Relaxed structures: P3121 Se(10-10) on I-42d CuGaSe2(110)

4 cells of Se(10-10) on 2 of CuGaSe2(110), with [1-213] along [1-11]; the film is strained by +2.9% and −2.2% in the plane and −0.3% along its normal. The learned potential PET-MAD placed the film on the substrate, for up to three pairs of terminations. DFT then relaxed up to 6 Å on each side of the interface, with the rest of the substrate held and the rest of the film rigid, and the same atoms of each slab alone.

The interface (Cu24Ga24Se120), relaxed in r2SCAN+rVV10:
168
Lattice="6.7912 0 0 2.4254 12.8617 0 0 0 60.48" pbc="T T F"
Se 3.39 2.473 7.519
Se 7.999 8.904 7.519
Se 5.645 5.7 7.861
Se 3.462 12.131 7.861
Ga 3.076 0.388 8.439
Ga 7.685 6.819 8.439
Cu 5.298 3.41 8.464
Cu 3.115 9.841 8.464
Cu 2.5 3.028 9.661
Cu 7.108 9.459 9.661
Ga 6.724 0.004 9.858
Se 6.889 2.422 9.873
Se 2.306 5.522 9.869
Ga 4.541 6.434 9.858
Se 4.706 8.853 9.873
Se 6.915 11.953 9.869
Se 3.437 2.401 11.804
Ga 5.724 3.226 11.829
Se 5.72 5.647 11.849
Cu 7.997 6.423 11.814
Se 8.046 8.832 11.804
Ga 3.541 9.657 11.829
Se 3.537 12.078 11.849
Cu 5.814 12.854 11.814
Cu 0 0 13.807
Se 6.813 2.399 13.823
Ga 2.304 3.215 13.807
Se 2.343 5.639 13.792
Cu 4.608 6.431 13.807
Se 4.63 8.83 13.823
Ga 6.912 9.646 13.807
Se 6.952 12.07 13.792
Ga 3.396 0 15.785
Se 3.435 2.424 15.801
Cu 5.7 3.215 15.785
Se 5.721 5.615 15.77
Ga 1.213 6.431 15.785
Se 8.043 8.855 15.801
Cu 3.517 9.646 15.785
Se 3.538 12.045 15.77
Se 6.831 2.424 17.748
Se 4.647 8.855 17.748
Ga 0 0 17.763
Cu 2.304 3.215 17.763
Se 2.326 5.615 17.778
Ga 4.608 6.431 17.763
Cu 6.912 9.646 17.763
Se 6.934 12.045 17.778
Cu 3.396 0 19.741
Se 3.417 2.399 19.726
Ga 5.7 3.215 19.741
Cu 1.213 6.431 19.741
Se 8.025 8.83 19.726
Ga 3.517 9.646 19.741
Se 5.739 5.639 19.756
Se 3.556 12.07 19.756
Cu 0 0 21.719
Se 6.813 2.399 21.734
Ga 2.304 3.215 21.719
Se 2.343 5.639 21.704
Cu 4.608 6.431 21.719
Se 4.63 8.83 21.734
Ga 6.912 9.646 21.719
Se 6.952 12.07 21.704
Ga 3.396 0 23.697
Se 3.435 2.424 23.712
Cu 5.7 3.215 23.697
Se 5.721 5.615 23.682
Ga 1.213 6.431 23.697
Se 8.043 8.855 23.712
Cu 3.517 9.646 23.697
Se 3.538 12.045 23.682
Se 4.639 8.86 25.635
Ga 6.794 0.019 25.672
Se 6.822 2.438 25.657
Cu 2.289 3.256 25.651
Se 2.328 5.644 25.72
Ga 4.631 6.436 25.696
Cu 6.902 9.636 25.678
Se 6.937 12.036 25.682
Se 3.407 2.402 27.585
Se 8.002 8.801 27.62
Ga 3.481 9.637 27.64
Ga 5.693 3.216 27.68
Se 5.82 5.647 27.663
Se 3.547 12.083 27.656
Cu 5.852 12.846 27.678
Cu 1.375 6.381 27.852
Cu 4.228 6.579 29.126
Cu 6.535 0.021 29.519
Ga 2.22 3.288 29.519
Ga 6.81 9.788 29.528
Se 4.553 8.874 29.61
Se 6.74 2.426 29.689
Se 6.742 12.14 29.725
Se 2.279 5.611 29.907
Se 3.438 1.919 31.365
Se 7.977 8.907 31.43
Se 3.093 11.983 31.499
Se 7.199 4.537 32.508
Se 1.662 0.788 32.653
Se 4.42 7.25 32.757
Se 3.637 3.678 33.046
Se 4.669 9.566 33.169
Se 6.986 9.966 33.275
Se 7.704 6.463 33.775
Se 5.772 3.227 33.92
Se 3.172 6.288 34.555
Se 1.754 2.599 36.217
Se 5.838 5.784 36.242
Se 2.98 9.083 36.226
Se 6.947 12.262 36.215
Se 4.968 1.587 37.047
Se 6.206 8.029 37.028
Se 2.164 4.791 37.094
Se 3.394 11.282 37.052
Se 0.421 1.574 37.904
Se 4.423 4.79 37.904
Se 1.634 8.005 37.904
Se 5.636 11.22 37.904
Se 3.153 1.017 39.923
Se 7.155 4.232 39.923
Se 4.366 7.448 39.923
Se 8.368 10.663 39.923
Se 3.593 3.204 40.785
Se 7.595 6.419 40.785
Se 4.805 9.635 40.785
Se 8.807 12.85 40.785
Se 5.818 3.182 41.628
Se 3.028 6.397 41.628
Se 7.03 9.613 41.628
Se 4.241 12.828 41.628
Se 1.759 2.625 43.647
Se 5.761 5.84 43.647
Se 2.971 9.056 43.647
Se 6.973 12.271 43.647
Se 4.987 1.596 44.51
Se 2.198 4.811 44.51
Se 6.2 8.027 44.51
Se 3.411 11.242 44.51
Se 0.421 1.574 45.352
Se 4.423 4.79 45.352
Se 1.634 8.005 45.352
Se 5.636 11.22 45.352
Se 3.153 1.017 47.371
Se 7.155 4.232 47.371
Se 4.366 7.448 47.371
Se 8.368 10.663 47.371
Se 3.593 3.204 48.234
Se 7.595 6.419 48.234
Se 4.805 9.635 48.234
Se 8.807 12.85 48.234
Se 1.815 0.004 49.071
Se 5.817 3.219 49.071
Se 3.028 6.435 49.071
Se 7.03 9.65 49.071
Se 1.773 2.794 51.239
Se 5.775 6.009 51.239
Se 2.986 9.225 51.239
Se 6.988 12.44 51.239
Se 4.959 1.766 52.122
Se 2.169 4.981 52.122
Se 6.171 8.197 52.122
Se 3.382 11.412 52.122
Se 0.38 1.817 52.917
Se 4.382 5.032 52.917
Se 1.593 8.247 52.917
Se 5.595 11.463 52.917

The strained slab of P3121 Se(10-10) alone (Se72), relaxed in r2SCAN+rVV10:
72
Lattice="6.7912 0 0 2.4254 12.8617 0 0 0 33.6" pbc="T T F"
Se 3.176 0.879 6.591
Se 7.178 4.094 6.59
Se 4.389 7.31 6.592
Se 8.391 10.525 6.59
Se 3.605 3.076 7.39
Se 7.607 6.292 7.389
Se 4.819 9.508 7.389
Se 8.82 12.723 7.389
Se 5.842 3.08 8.273
Se 3.052 6.294 8.273
Se 7.055 9.51 8.272
Se 4.265 12.726 8.273
Se 1.766 2.637 10.363
Se 5.767 5.852 10.363
Se 2.978 9.068 10.363
Se 6.98 12.283 10.363
Se 4.949 1.632 11.208
Se 2.16 4.848 11.208
Se 6.162 8.063 11.208
Se 3.373 11.279 11.208
Se 0.407 1.615 12.046
Se 4.409 4.83 12.046
Se 1.62 8.046 12.046
Se 5.622 11.261 12.046
Se 3.14 1.058 14.065
Se 7.142 4.273 14.065
Se 4.352 7.489 14.065
Se 8.354 10.704 14.065
Se 6.368 0.029 14.928
Se 3.579 3.245 14.928
Se 7.581 6.46 14.928
Se 4.792 9.675 14.928
Se 1.802 0.007 15.77
Se 5.804 3.223 15.77
Se 3.015 6.438 15.77
Se 7.017 9.653 15.77
Se 1.745 2.666 17.79
Se 5.747 5.881 17.79
Se 2.958 9.096 17.79
Se 6.96 12.312 17.79
Se 4.973 1.637 18.652
Se 2.184 4.852 18.652
Se 6.186 8.068 18.652
Se 3.397 11.283 18.652
Se 0.407 1.615 19.494
Se 4.409 4.83 19.494
Se 1.62 8.046 19.494
Se 5.622 11.261 19.494
Se 3.14 1.058 21.514
Se 7.142 4.273 21.514
Se 4.352 7.489 21.514
Se 8.354 10.704 21.514
Se 6.368 0.029 22.376
Se 3.579 3.245 22.376
Se 7.581 6.46 22.376
Se 4.792 9.675 22.376
Se 1.801 0.045 23.214
Se 5.803 3.26 23.214
Se 3.014 6.476 23.214
Se 7.016 9.691 23.214
Se 1.759 2.834 25.382
Se 5.761 6.05 25.382
Se 2.972 9.265 25.382
Se 6.974 12.481 25.382
Se 4.945 1.806 26.265
Se 2.156 5.022 26.265
Se 6.158 8.237 26.265
Se 3.368 11.453 26.265
Se 0.367 1.857 27.059
Se 4.369 5.073 27.059
Se 1.579 8.288 27.059
Se 5.581 11.504 27.059
